Relaxed structures: I4/mcm Mo5Si3(110) on P63/mmc AgCoO2(0001)

2 cells of Mo5Si3(110) on 10 of AgCoO2(0001), with [1-11] along [5-1-40]; the film is strained by +4.7% and +1.0% in the plane and −2.0% along its normal. The learned potential PET-MAD placed the film on the substrate, for up to three pairs of terminations. DFT then relaxed up to 6 Å on each side of the interface, with the rest of the substrate held and the rest of the film rigid, and the same atoms of each slab alone.

The interface (40 Ag, 40 Co, 40 Mo, 80 O and 24 Si atoms), relaxed in r2SCAN+rVV10:
224
Lattice="-5.7059 4.9414 0 -8.5588 -4.9414 0 0 0 51.2" pbc="T T F"
Ag -12.831 0.669 6.794
Ag -9.978 0.669 6.794
Ag -7.125 0.669 6.794
Ag -4.272 0.669 6.794
Ag -1.419 0.669 6.794
O -8.559 -3.319 8.478
O -12.838 -0.789 8.52
O -9.985 -0.789 8.52
O -7.132 -0.789 8.52
O -4.279 -0.789 8.52
O -1.426 -0.789 8.52
O -11.412 1.622 8.478
O -8.559 1.622 8.478
O -5.706 1.622 8.478
O -2.853 1.622 8.478
Co -9.987 -2.465 9.42
Co -7.134 -2.465 9.42
Co -4.281 -2.465 9.42
Co -7.134 2.477 9.42
Co -4.281 2.477 9.42
Co -11.413 0.002 9.474
Co -8.56 0.002 9.474
Co -5.707 0.002 9.474
Co -2.854 0.002 9.474
Co -0.002 0.002 9.474
O -7.134 -4.099 10.398
O -11.412 -1.66 10.381
O -8.559 -1.66 10.381
O -5.707 -1.66 10.381
O -9.986 0.843 10.398
O -7.134 0.843 10.398
O -4.281 0.843 10.398
O -1.428 0.843 10.398
O -8.559 3.282 10.381
O -5.707 3.282 10.381
Ag -7.132 -4.118 12.49
Ag -11.412 -1.647 12.49
Ag -8.559 -1.647 12.49
Ag -5.706 -1.647 12.49
Ag -2.853 -1.647 12.49
Ag -9.985 0.824 12.49
Ag -7.132 0.824 12.49
Ag -4.279 0.824 12.49
Ag -1.426 0.824 12.49
Ag -5.706 3.294 12.49
O -7.132 -4.118 14.592
O -11.412 -1.647 14.592
O -8.559 -1.647 14.592
O -5.706 -1.647 14.592
O -2.853 -1.647 14.592
O -9.985 0.824 14.592
O -7.132 0.824 14.592
O -4.279 0.824 14.592
O -1.426 0.824 14.592
O -5.706 3.294 14.592
Co -9.985 -2.471 15.551
Co -7.132 -2.471 15.551
Co -4.279 -2.471 15.551
Co -11.412 0 15.551
Co -8.559 0 15.551
Co -5.706 0 15.551
Co -2.853 0 15.551
Co 0 0 15.551
Co -7.132 2.471 15.551
Co -4.279 2.471 15.551
O -8.559 -3.294 16.51
O -5.706 -3.294 16.51
O -12.838 -0.824 16.51
O -9.985 -0.824 16.51
O -7.132 -0.824 16.51
O -4.279 -0.824 16.51
O -1.426 -0.824 16.51
O -8.559 1.647 16.51
O -5.706 1.647 16.51
O -2.853 1.647 16.51
Ag -8.559 -3.294 18.612
Ag -5.706 -3.294 18.612
Ag -12.838 -0.824 18.612
Ag -9.985 -0.824 18.612
Ag -7.132 -0.824 18.612
Ag -4.279 -0.824 18.612
Ag -1.426 -0.824 18.612
Ag -8.559 1.647 18.612
Ag -5.706 1.647 18.612
Ag -2.853 1.647 18.612
O -8.559 -3.294 20.713
O -5.706 -3.294 20.713
O -12.838 -0.824 20.713
O -9.985 -0.824 20.713
O -7.132 -0.824 20.713
O -4.279 -0.824 20.713
O -1.426 -0.824 20.713
O -8.559 1.647 20.713
O -5.706 1.647 20.713
O -2.853 1.647 20.713
Co -9.985 -2.471 21.672
Co -7.132 -2.471 21.672
Co -4.279 -2.471 21.672
Co -11.412 0 21.672
Co -8.559 0 21.672
Co -5.706 0 21.672
Co -2.853 0 21.672
Co 0 0 21.672
Co -7.132 2.471 21.672
Co -4.279 2.471 21.672
O -7.132 -4.118 22.631
O -11.412 -1.647 22.631
O -8.559 -1.647 22.631
O -5.706 -1.647 22.631
O -2.853 -1.647 22.631
O -9.985 0.824 22.631
O -7.132 0.824 22.631
O -4.279 0.824 22.631
O -1.426 0.824 22.631
O -5.706 3.294 22.631
Ag -7.132 -4.118 24.733
Ag -11.412 -1.647 24.733
Ag -8.559 -1.647 24.733
Ag -5.706 -1.647 24.733
Ag -2.853 -1.647 24.733
Ag -9.985 0.824 24.733
Ag -7.132 0.824 24.733
Ag -4.279 0.824 24.733
Ag -1.426 0.824 24.733
Ag -5.706 3.294 24.733
O -7.148 -4.095 26.845
O -11.423 -1.648 26.815
O -8.547 -1.647 26.825
O -5.71 -1.641 26.845
O -2.86 -1.63 26.847
O -7.127 0.844 26.825
O -4.284 0.828 26.836
O -1.422 0.812 26.843
O -9.991 0.851 26.816
O -5.705 3.315 26.851
Co -9.979 -2.473 27.762
Co -7.126 -2.461 27.822
Co -4.298 -2.466 27.817
Co -11.419 0.028 27.755
Co -8.557 0.015 27.758
Co -5.709 0.01 27.786
Co -2.849 0.001 27.81
Co -0.01 0.005 27.838
Co -7.133 2.503 27.802
Co -4.288 2.479 27.799
O -5.701 -3.292 28.739
O -12.817 -0.832 28.735
O -9.975 -0.824 28.684
O -8.563 1.639 28.7
O -2.847 1.662 28.722
O -8.572 -3.264 28.756
O -7.151 -0.781 28.762
O -4.301 -0.811 28.753
O -1.427 -0.804 28.755
O -5.713 1.646 28.764
Ag -11.288 -0.795 30.42
Ag -7.362 0.998 30.428
Ag -8.716 -2.22 30.73
Ag -4.956 -0.218 30.772
Ag -2.669 1.324 30.847
Si -7.844 2.683 32.106
Mo -4.863 -2.582 32.249
Mo -0.595 -0.066 32.232
Si -12.236 0.279 32.229
Mo -5.053 2.768 32.166
Mo -9.33 0.268 32.267
Mo -3.323 -0.217 33.148
Mo -10.843 -1.964 33.165
Mo -6.595 0.498 33.193
Mo -7.607 -2.613 33.252
Si -5.436 -1.478 34.401
Si -1.155 0.988 34.403
Si -4.477 1.793 34.374
Si -8.76 -0.668 34.453
Mo -13.161 -0.478 34.527
Mo -11.032 0.758 34.535
Mo -8.882 2.01 34.51
Mo -6.755 3.227 34.495
Mo -10.838 -2.033 35.722
Mo -3.356 -0.138 35.716
Mo -6.553 0.453 35.736
Mo -7.619 -2.633 35.752
Si -7.8 2.622 36.746
Mo -4.97 -2.295 36.79
Si -12.087 0.132 36.763
Mo -9.21 0.111 36.808
Mo -0.707 0.161 36.788
Mo -4.921 2.577 36.785
Si -9.232 -2.328 37.794
Si -7.091 -1.092 37.791
Si -4.952 0.143 37.794
Si -2.812 1.378 37.791
Mo -7.101 -3.55 38.774
Mo -11.364 -1.107 38.774
Mo -2.821 -1.079 38.774
Mo -7.085 1.364 38.774
Si -9.945 1.374 38.878
Si -5.666 3.845 38.878
Mo -9.771 -3.867 39.812
Mo -5.491 -1.396 39.812
Mo -8.692 -0.794 39.81
Mo -4.412 1.676 39.81
Si -7.577 -2.731 41.13
Si -10.891 -1.931 41.132
Mo -13.158 -0.48 41.109
Si -3.297 -0.26 41.13
Si -6.611 0.54 41.132
Mo -11.017 0.758 41.11
Mo -8.878 1.991 41.109
Mo -6.738 3.229 41.11
Mo -5.463 -1.453 42.477
Mo -8.722 -0.738 42.483
Mo -1.183 1.018 42.477
Mo -4.443 1.733 42.483
Mo -7.076 -3.594 43.444
Mo -11.387 -1.058 43.447
Mo -2.797 -1.123 43.444
Si -9.942 1.377 43.443
Mo -7.108 1.413 43.447
Si -5.662 3.848 43.443
Si -9.233 -2.332 44.415
Si -7.093 -1.095 44.416
Si -4.953 0.139 44.415
Si -2.814 1.376 44.416

The strained slab of I4/mcm Mo5Si3(110) alone (40 Mo and 24 Si atoms), relaxed in r2SCAN+rVV10:
64
Lattice="-5.7059 4.9414 0 -8.5588 -4.9414 0 0 0 25.6" pbc="T T F"
Si -12.087 0.164 6.6
Si -7.808 2.635 6.6
Mo -4.837 -2.504 6.81
Mo -0.558 -0.033 6.81
Mo -9.354 0.362 6.81
Mo -5.074 2.832 6.81
Mo -7.578 -2.655 7.762
Mo -10.891 -1.959 7.762
Mo -3.299 -0.184 7.762
Mo -6.611 0.511 7.762
Si -9.713 -3.93 8.95
Si -5.434 -1.459 8.95
Si -8.756 -0.684 8.949
Si -4.476 1.787 8.949
Mo -13.156 -0.443 9.041
Mo -11.019 0.772 9.041
Mo -8.876 2.027 9.041
Mo -6.74 3.243 9.041
Mo -7.631 -2.596 10.27
Mo -10.839 -2.017 10.269
Mo -3.352 -0.125 10.27
Mo -6.559 0.454 10.269
Mo -4.979 -2.278 11.327
Mo -9.211 0.137 11.326
Si -12.088 0.165 11.29
Mo -0.7 0.193 11.327
Si -7.809 2.635 11.29
Mo -4.931 2.607 11.326
Si -9.235 -2.305 12.337
Si -7.094 -1.07 12.333
Si -4.955 0.165 12.337
Si -2.815 1.401 12.333
Mo -7.104 -3.527 13.316
Mo -11.367 -1.085 13.317
Mo -2.824 -1.057 13.316
Mo -7.088 1.386 13.317
Si -9.948 1.397 13.42
Si -5.669 3.867 13.42
Mo -9.774 -3.845 14.355
Mo -5.494 -1.374 14.355
Mo -8.695 -0.772 14.352
Mo -4.415 1.699 14.352
Si -7.58 -2.709 15.672
Si -10.894 -1.908 15.675
Mo -13.161 -0.457 15.652
Si -3.3 -0.238 15.672
Si -6.614 0.562 15.675
Mo -11.02 0.781 15.653
Mo -8.881 2.013 15.652
Mo -6.741 3.252 15.653
Mo -9.745 -3.901 17.02
Mo -5.466 -1.43 17.02
Mo -8.725 -0.715 17.026
Mo -4.446 1.756 17.026
Mo -7.08 -3.571 17.987
Mo -2.8 -1.101 17.987
Mo -11.39 -1.036 17.989
Si -9.945 1.4 17.985
Mo -7.111 1.435 17.989
Si -5.665 3.87 17.985
Si -9.236 -2.309 18.957
Si -7.096 -1.072 18.959
Si -4.956 0.161 18.957
Si -2.817 1.398 18.959

The interface (40 Ag, 40 Co, 40 Mo, 80 O and 24 Si atoms), relaxed in r2SCAN+rVV10:
224
Lattice="-5.7059 4.9414 0 -8.5588 -4.9414 0 0 0 51.2" pbc="T T F"
Ag -12.831 0.669 6.696
Ag -9.978 0.669 6.696
Ag -7.125 0.669 6.696
Ag -4.272 0.669 6.696
Ag -1.419 0.669 6.696
O -8.559 -3.319 8.38
O -12.838 -0.789 8.421
O -9.985 -0.789 8.421
O -7.132 -0.789 8.421
O -4.279 -0.789 8.421
O -1.426 -0.789 8.421
O -11.412 1.622 8.38
O -8.559 1.622 8.38
O -5.706 1.622 8.38
O -2.853 1.622 8.38
Co -9.987 -2.465 9.322
Co -7.134 -2.465 9.322
Co -4.281 -2.465 9.322
Co -7.134 2.477 9.322
Co -4.281 2.477 9.322
Co -11.413 0.002 9.376
Co -8.56 0.002 9.376
Co -5.707 0.002 9.376
Co -2.854 0.002 9.376
Co -0.002 0.002 9.376
O -7.134 -4.099 10.3
O -11.412 -1.66 10.283
O -8.559 -1.66 10.283
O -5.707 -1.66 10.283
O -9.986 0.843 10.3
O -7.134 0.843 10.3
O -4.281 0.843 10.3
O -1.428 0.843 10.3
O -8.559 3.282 10.283
O -5.707 3.282 10.283
Ag -7.132 -4.118 12.392
Ag -11.412 -1.647 12.392
Ag -8.559 -1.647 12.392
Ag -5.706 -1.647 12.392
Ag -2.853 -1.647 12.392
Ag -9.985 0.824 12.392
Ag -7.132 0.824 12.392
Ag -4.279 0.824 12.392
Ag -1.426 0.824 12.392
Ag -5.706 3.294 12.392
O -7.132 -4.118 14.494
O -11.412 -1.647 14.494
O -8.559 -1.647 14.494
O -5.706 -1.647 14.494
O -2.853 -1.647 14.494
O -9.985 0.824 14.494
O -7.132 0.824 14.494
O -4.279 0.824 14.494
O -1.426 0.824 14.494
O -5.706 3.294 14.494
Co -9.985 -2.471 15.453
Co -7.132 -2.471 15.453
Co -4.279 -2.471 15.453
Co -11.412 0 15.453
Co -8.559 0 15.453
Co -5.706 0 15.453
Co -2.853 0 15.453
Co 0 0 15.453
Co -7.132 2.471 15.453
Co -4.279 2.471 15.453
O -8.559 -3.294 16.412
O -5.706 -3.294 16.412
O -12.838 -0.824 16.412
O -9.985 -0.824 16.412
O -7.132 -0.824 16.412
O -4.279 -0.824 16.412
O -1.426 -0.824 16.412
O -8.559 1.647 16.412
O -5.706 1.647 16.412
O -2.853 1.647 16.412
Ag -8.559 -3.294 18.513
Ag -5.706 -3.294 18.513
Ag -12.838 -0.824 18.513
Ag -9.985 -0.824 18.513
Ag -7.132 -0.824 18.513
Ag -4.279 -0.824 18.513
Ag -1.426 -0.824 18.513
Ag -8.559 1.647 18.513
Ag -5.706 1.647 18.513
Ag -2.853 1.647 18.513
O -8.559 -3.294 20.615
O -5.706 -3.294 20.615
O -12.838 -0.824 20.615
O -9.985 -0.824 20.615
O -7.132 -0.824 20.615
O -4.279 -0.824 20.615
O -1.426 -0.824 20.615
O -8.559 1.647 20.615
O -5.706 1.647 20.615
O -2.853 1.647 20.615
Co -9.985 -2.471 21.574
Co -7.132 -2.471 21.574
Co -4.279 -2.471 21.574
Co -11.412 0 21.574
Co -8.559 0 21.574
Co -5.706 0 21.574
Co -2.853 0 21.574
Co 0 0 21.574
Co -7.132 2.471 21.574
Co -4.279 2.471 21.574
O -7.132 -4.118 22.533
O -11.412 -1.647 22.533
O -8.559 -1.647 22.533
O -5.706 -1.647 22.533
O -2.853 -1.647 22.533
O -9.985 0.824 22.533
O -7.132 0.824 22.533
O -4.279 0.824 22.533
O -1.426 0.824 22.533
O -5.706 3.294 22.533
Ag -7.132 -4.118 24.634
Ag -11.412 -1.647 24.634
Ag -8.559 -1.647 24.634
Ag -5.706 -1.647 24.634
Ag -2.853 -1.647 24.634
Ag -9.985 0.824 24.634
Ag -7.132 0.824 24.634
Ag -4.279 0.824 24.634
Ag -1.426 0.824 24.634
Ag -5.706 3.294 24.634
O -11.388 -1.687 26.74
O -8.557 -1.677 26.744
O -2.863 -1.65 26.729
O -12.832 0.823 26.728
O -9.975 0.811 26.72
O -7.11 0.794 26.729
O -5.687 3.28 26.719
O -5.708 -1.653 26.753
O -4.27 0.79 26.77
O -1.434 0.817 26.758
Co -9.982 -2.488 27.739
Co -7.125 -2.486 27.716
Co -11.391 -0.021 27.662
Co -8.555 -0.024 27.669
Co -5.707 -0.017 27.737
Co -2.845 -0.013 27.741
Co -4.26 2.435 27.71
Co -9.987 2.454 27.681
Co -7.126 2.453 27.651
Co -5.701 4.933 27.68
O -12.835 -0.851 28.577
O -9.967 -0.826 28.646
O -8.549 1.635 28.624
O -5.711 1.664 28.642
O -7.103 4.09 28.614
O -8.535 -3.298 28.68
O -4.27 -0.868 28.667
O -7.141 -0.835 28.666
O -11.416 1.612 28.655
O -2.831 1.625 28.691
Ag -12.222 0.043 30.378
Ag -6.38 2.976 30.353
Ag -8.346 0.335 30.484
Ag -4.256 -1.956 30.56
Ag -8.55 -2.539 30.822
Si -2.269 1.42 31.409
Si -6.404 -1.004 31.502
Si -4.985 3.906 32.289
Si -9.284 1.467 32.445
Mo -6.33 -3.467 32.549
Mo -10.713 -1.057 32.461
Mo -2.096 -0.925 32.466
Mo -6.399 1.411 32.526
Mo -9.003 -3.804 33.395
Mo -4.739 -1.234 33.409
Mo -8.141 -0.823 33.35
Mo -3.857 1.711 33.37
Si -10.232 -1.862 34.726
Mo -12.48 -0.447 34.699
Si -2.622 -0.2 34.74
Mo -10.355 0.872 34.735
Mo -8.171 2.002 34.721
Mo -6.062 3.342 34.701
Si -6.929 -2.66 34.767
Si -5.929 0.608 34.774
Mo -9.093 -3.793 36.002
Mo -4.785 -1.348 36.018
Mo -8.052 -0.731 36.012
Mo -3.755 1.73 36.014
Si -9.265 1.435 36.985
Si -4.993 3.907 36.972
Mo -6.423 -3.493 37.07
Mo -10.693 -1.046 37.067
Mo -2.143 -1.022 37.07
Mo -6.414 1.425 37.067
Si -8.558 -2.269 38.046
Si -6.419 -1.033 38.05
Si -4.279 0.202 38.046
Si -2.14 1.437 38.05
Mo -8.567 -4.726 39.029
Mo -4.288 -2.255 39.029
Mo -8.552 0.187 39.029
Mo -4.272 2.658 39.029
Si -11.412 0.198 39.133
Si -7.132 2.669 39.133
Mo -6.959 -2.572 40.078
Mo -10.158 -1.971 40.076
Mo -2.68 -0.101 40.078
Mo -5.879 0.5 40.076
Si -9.024 -3.89 41.374
Si -4.745 -1.419 41.374
Si -8.097 -0.656 41.377
Mo -12.488 -0.402 41.361
Mo -10.338 0.796 41.361
Si -3.817 1.815 41.377
Mo -8.208 2.069 41.361
Mo -6.058 3.267 41.361
Mo -6.818 -2.558 42.729
Mo -10.298 -1.987 42.736
Mo -2.539 -0.087 42.729
Mo -6.018 0.484 42.736
Mo -8.504 -4.753 43.626
Mo -4.225 -2.282 43.626
Mo -8.607 0.236 43.625
Mo -4.327 2.707 43.625
Si -11.409 0.198 43.685
Si -7.129 2.669 43.685
Si -8.554 -2.263 44.484
Si -4.274 0.208 44.484

The strained slab of I4/mcm Mo5Si3(110) alone (40 Mo and 24 Si atoms), relaxed in r2SCAN+rVV10:
64
Lattice="-5.7059 4.9414 0 -8.5588 -4.9414 0 0 0 25.92" pbc="T T F"
Si -6.404 -1.058 6.552
Si -2.125 1.413 6.552
Si -9.257 1.412 7.272
Si -4.977 3.883 7.272
Mo -6.359 -3.529 7.413
Mo -10.727 -1.056 7.411
Mo -2.08 -1.058 7.413
Mo -6.448 1.415 7.411
Mo -8.918 -3.782 8.301
Mo -4.639 -1.311 8.301
Mo -8.169 -0.806 8.3
Mo -3.89 1.665 8.3
Si -6.864 -2.686 9.647
Si -10.225 -1.901 9.644
Mo -12.452 -0.49 9.637
Si -2.584 -0.215 9.647
Si -5.946 0.569 9.644
Mo -10.343 0.843 9.637
Mo -8.173 1.981 9.637
Mo -6.064 3.314 9.637
Mo -9.051 -3.831 10.914
Mo -4.771 -1.36 10.914
Mo -8.04 -0.754 10.914
Mo -3.76 1.716 10.914
Si -9.258 1.413 11.895
Si -4.979 3.884 11.895
Mo -6.408 -3.518 11.979
Mo -10.679 -1.071 11.975
Mo -2.129 -1.047 11.979
Mo -6.4 1.4 11.975
Si -8.544 -2.294 12.954
Si -6.405 -1.058 12.958
Si -4.265 0.177 12.954
Si -2.125 1.412 12.958
Mo -8.553 -4.751 13.937
Mo -4.274 -2.28 13.937
Mo -8.537 0.162 13.938
Mo -4.258 2.633 13.938
Si -11.397 0.173 14.041
Si -7.118 2.644 14.041
Mo -6.945 -2.597 14.987
Mo -10.144 -1.996 14.984
Mo -2.666 -0.126 14.987
Mo -5.865 0.475 14.984
Si -9.01 -3.915 16.282
Si -4.73 -1.444 16.282
Si -8.083 -0.681 16.285
Mo -12.473 -0.427 16.269
Mo -10.323 0.771 16.27
Si -3.803 1.79 16.285
Mo -8.194 2.044 16.269
Mo -6.044 3.242 16.27
Mo -6.804 -2.583 17.637
Mo -10.283 -2.012 17.645
Mo -2.525 -0.112 17.637
Mo -6.004 0.459 17.645
Mo -8.49 -4.777 18.534
Mo -4.211 -2.307 18.534
Mo -8.592 0.211 18.533
Mo -4.313 2.682 18.533
Si -11.394 0.173 18.593
Si -7.115 2.644 18.593
Si -8.539 -2.288 19.393
Si -4.26 0.183 19.393

The interface (40 Ag, 40 Co, 40 Mo, 80 O and 24 Si atoms), relaxed in r2SCAN+rVV10:
224
Lattice="-5.7059 4.9414 0 -8.5588 -4.9414 0 0 0 51.2" pbc="T T F"
Ag -12.831 0.669 6.808
Ag -9.978 0.669 6.808
Ag -7.125 0.669 6.808
Ag -4.272 0.669 6.808
Ag -1.419 0.669 6.808
O -8.559 -3.319 8.491
O -12.838 -0.789 8.533
O -9.985 -0.789 8.533
O -7.132 -0.789 8.533
O -4.279 -0.789 8.533
O -1.426 -0.789 8.533
O -11.412 1.622 8.491
O -8.559 1.622 8.491
O -5.706 1.622 8.491
O -2.853 1.622 8.491
Co -9.987 -2.465 9.433
Co -7.134 -2.465 9.433
Co -4.281 -2.465 9.433
Co -7.134 2.477 9.433
Co -4.281 2.477 9.433
Co -11.413 0.002 9.488
Co -8.56 0.002 9.488
Co -5.707 0.002 9.488
Co -2.854 0.002 9.488
Co -0.002 0.002 9.488
O -7.134 -4.099 10.412
O -11.412 -1.66 10.395
O -8.559 -1.66 10.395
O -5.707 -1.66 10.395
O -9.986 0.843 10.412
O -7.134 0.843 10.412
O -4.281 0.843 10.412
O -1.428 0.843 10.412
O -8.559 3.282 10.395
O -5.707 3.282 10.395
Ag -7.132 -4.118 12.504
Ag -11.412 -1.647 12.504
Ag -8.559 -1.647 12.504
Ag -5.706 -1.647 12.504
Ag -2.853 -1.647 12.504
Ag -9.985 0.824 12.504
Ag -7.132 0.824 12.504
Ag -4.279 0.824 12.504
Ag -1.426 0.824 12.504
Ag -5.706 3.294 12.504
O -7.132 -4.118 14.606
O -11.412 -1.647 14.606
O -8.559 -1.647 14.606
O -5.706 -1.647 14.606
O -2.853 -1.647 14.606
O -9.985 0.824 14.606
O -7.132 0.824 14.606
O -4.279 0.824 14.606
O -1.426 0.824 14.606
O -5.706 3.294 14.606
Co -9.985 -2.471 15.565
Co -7.132 -2.471 15.565
Co -4.279 -2.471 15.565
Co -11.412 0 15.565
Co -8.559 0 15.565
Co -5.706 0 15.565
Co -2.853 0 15.565
Co 0 0 15.565
Co -7.132 2.471 15.565
Co -4.279 2.471 15.565
O -8.559 -3.294 16.523
O -5.706 -3.294 16.523
O -12.838 -0.824 16.523
O -9.985 -0.824 16.523
O -7.132 -0.824 16.523
O -4.279 -0.824 16.523
O -1.426 -0.824 16.523
O -8.559 1.647 16.523
O -5.706 1.647 16.523
O -2.853 1.647 16.523
Ag -8.559 -3.294 18.625
Ag -5.706 -3.294 18.625
Ag -12.838 -0.824 18.625
Ag -9.985 -0.824 18.625
Ag -7.132 -0.824 18.625
Ag -4.279 -0.824 18.625
Ag -1.426 -0.824 18.625
Ag -8.559 1.647 18.625
Ag -5.706 1.647 18.625
Ag -2.853 1.647 18.625
O -8.559 -3.294 20.727
O -5.706 -3.294 20.727
O -12.838 -0.824 20.727
O -9.985 -0.824 20.727
O -7.132 -0.824 20.727
O -4.279 -0.824 20.727
O -1.426 -0.824 20.727
O -8.559 1.647 20.727
O -5.706 1.647 20.727
O -2.853 1.647 20.727
Co -9.985 -2.471 21.686
Co -7.132 -2.471 21.686
Co -4.279 -2.471 21.686
Co -11.412 0 21.686
Co -8.559 0 21.686
Co -5.706 0 21.686
Co -2.853 0 21.686
Co 0 0 21.686
Co -7.132 2.471 21.686
Co -4.279 2.471 21.686
O -7.132 -4.118 22.645
O -11.412 -1.647 22.645
O -8.559 -1.647 22.645
O -5.706 -1.647 22.645
O -2.853 -1.647 22.645
O -9.985 0.824 22.645
O -7.132 0.824 22.645
O -4.279 0.824 22.645
O -1.426 0.824 22.645
O -5.706 3.294 22.645
Ag -7.132 -4.118 24.746
Ag -11.412 -1.647 24.746
Ag -8.559 -1.647 24.746
Ag -5.706 -1.647 24.746
Ag -2.853 -1.647 24.746
Ag -9.985 0.824 24.746
Ag -7.132 0.824 24.746
Ag -4.279 0.824 24.746
Ag -1.426 0.824 24.746
Ag -5.706 3.294 24.746
O -5.714 -1.651 26.821
O -2.853 -1.625 26.827
O -7.147 0.818 26.829
O -4.273 0.837 26.833
O -5.693 3.324 26.85
O -11.405 -1.63 26.862
O -8.567 -1.64 26.851
O -12.839 0.798 26.881
O -9.988 0.801 26.86
O -1.411 0.82 26.871
Co -9.984 -2.466 27.816
Co -7.138 -2.478 27.791
Co -4.284 -2.474 27.767
Co -8.565 -0.005 27.831
Co -5.71 0.005 27.762
Co -2.856 0.017 27.814
Co -7.132 2.478 27.755
Co -4.272 2.484 27.795
Co -14.254 -0.001 27.872
Co -11.404 -0.007 27.865
O -5.702 -3.257 28.74
O -4.301 -0.831 28.736
O -5.715 1.646 28.721
O -8.558 1.679 28.731
O -7.162 4.096 28.747
O -8.553 -3.254 28.778
O -12.811 -0.856 28.806
O -9.954 -0.848 28.805
O -7.115 -0.835 28.754
O -2.862 1.675 28.767
Ag -5.76 -1.607 30.374
Ag -8.182 3.028 30.399
Ag -3.372 2.904 30.647
Ag -9 -2.005 30.717
Ag -5.901 1.283 30.818
Si -8.434 -4.222 32.051
Si -6.292 -3.077 32.185
Si -4.138 -1.771 32.204
Si -2.009 -0.427 32.185
Mo -10.607 -2.893 33.015
Mo -12.025 -0.576 33.006
Si -9.138 -0.512 32.953
Mo -6.334 -0.449 33.044
Si -4.825 1.98 32.972
Mo -7.663 1.82 33.061
Mo -7.957 -2.645 34.045
Mo -6.055 4.076 34.032
Mo -3.655 -0.15 34.065
Mo -10.33 1.569 34.054
Mo -10.202 -1.128 35.338
Mo -8.078 0.077 35.349
Si -5.819 -1.342 35.356
Si -12.462 0.294 35.355
Si -1.536 1.131 35.35
Mo -5.919 1.344 35.35
Mo -3.796 2.551 35.362
Si -8.174 2.764 35.357
Mo -7.893 -2.72 36.666
Mo -3.609 -0.242 36.67
Mo -10.392 1.666 36.673
Mo -6.108 4.132 36.664
Si -9.141 -0.525 37.608
Si -4.861 1.945 37.608
Mo -10.562 -3.008 37.709
Mo -11.997 -0.513 37.713
Mo -6.283 -0.537 37.709
Mo -7.718 1.958 37.713
Si -8.427 -4.231 38.689
Si -6.288 -2.995 38.692
Si -4.147 -1.76 38.689
Si -2.008 -0.524 38.692
Si -11.282 -1.763 39.736
Mo -8.413 -1.781 39.681
Mo -9.866 0.732 39.678
Si -7.003 0.707 39.736
Mo -4.133 0.69 39.681
Mo -5.587 3.203 39.678
Mo -5.756 -1.447 40.726
Mo -12.523 0.392 40.727
Mo -1.476 1.024 40.726
Mo -8.244 2.863 40.727
Si -7.935 -2.624 42.044
Mo -10.215 -1.147 41.99
Si -3.655 -0.153 42.044
Mo -8.068 0.094 41.991
Mo -5.936 1.323 41.99
Si -10.354 1.567 42.041
Mo -3.788 2.565 41.991
Si -6.075 4.038 42.041
Mo -5.813 -1.344 43.28
Mo -12.466 0.292 43.277
Mo -1.534 1.126 43.28
Mo -8.187 2.762 43.277
Mo -8.54 -1.558 44.176
Mo -9.744 0.519 44.173
Mo -4.261 0.913 44.176
Mo -5.465 2.99 44.173
Si -11.279 -1.762 44.384
Si -7 0.709 44.384

The strained slab of I4/mcm Mo5Si3(110) alone (40 Mo and 24 Si atoms), relaxed in r2SCAN+rVV10:
64
Lattice="-5.7059 4.9414 0 -8.5588 -4.9414 0 0 0 25.6" pbc="T T F"
Si -8.423 -4.227 6.662
Si -6.283 -2.991 6.69
Si -4.144 -1.756 6.662
Si -2.004 -0.52 6.69
Mo -10.571 -2.937 7.649
Si -9.136 -0.521 7.558
Mo -6.292 -0.466 7.65
Si -4.856 1.95 7.558
Mo -11.981 -0.573 7.65
Mo -7.702 1.897 7.65
Mo -7.939 -2.636 8.609
Mo -3.66 -0.165 8.609
Mo -10.334 1.595 8.61
Mo -6.054 4.066 8.61
Si -5.812 -1.339 9.927
Mo -10.2 -1.12 9.936
Mo -8.073 0.079 9.936
Si -12.461 0.299 9.928
Si -1.533 1.131 9.927
Mo -5.921 1.351 9.936
Mo -3.793 2.55 9.936
Si -8.181 2.769 9.928
Mo -7.884 -2.712 11.229
Mo -3.605 -0.241 11.229
Mo -10.389 1.672 11.229
Mo -6.11 4.143 11.229
Si -9.137 -0.52 12.181
Si -4.858 1.95 12.181
Mo -10.559 -3.003 12.282
Mo -11.994 -0.508 12.286
Mo -6.279 -0.532 12.282
Mo -7.714 1.962 12.286
Si -8.423 -4.226 13.262
Si -6.284 -2.99 13.265
Si -4.144 -1.755 13.262
Si -2.005 -0.52 13.265
Si -11.279 -1.758 14.308
Mo -8.409 -1.776 14.254
Mo -9.863 0.737 14.251
Si -6.999 0.712 14.308
Mo -4.13 0.695 14.254
Mo -5.584 3.208 14.251
Mo -5.752 -1.442 15.299
Mo -12.52 0.397 15.299
Mo -1.473 1.029 15.299
Mo -8.241 2.868 15.299
Si -7.931 -2.619 16.617
Mo -10.212 -1.142 16.562
Si -3.652 -0.148 16.617
Mo -8.064 0.099 16.564
Mo -5.932 1.328 16.562
Si -10.351 1.572 16.613
Mo -3.785 2.57 16.564
Si -6.071 4.043 16.613
Mo -12.463 0.296 17.85
Mo -8.183 2.767 17.85
Mo -5.81 -1.339 17.853
Mo -1.53 1.131 17.853
Mo -8.536 -1.553 18.749
Mo -9.741 0.524 18.746
Mo -4.257 0.917 18.749
Mo -5.461 2.994 18.746
Si -11.276 -1.757 18.957
Si -6.996 0.714 18.957
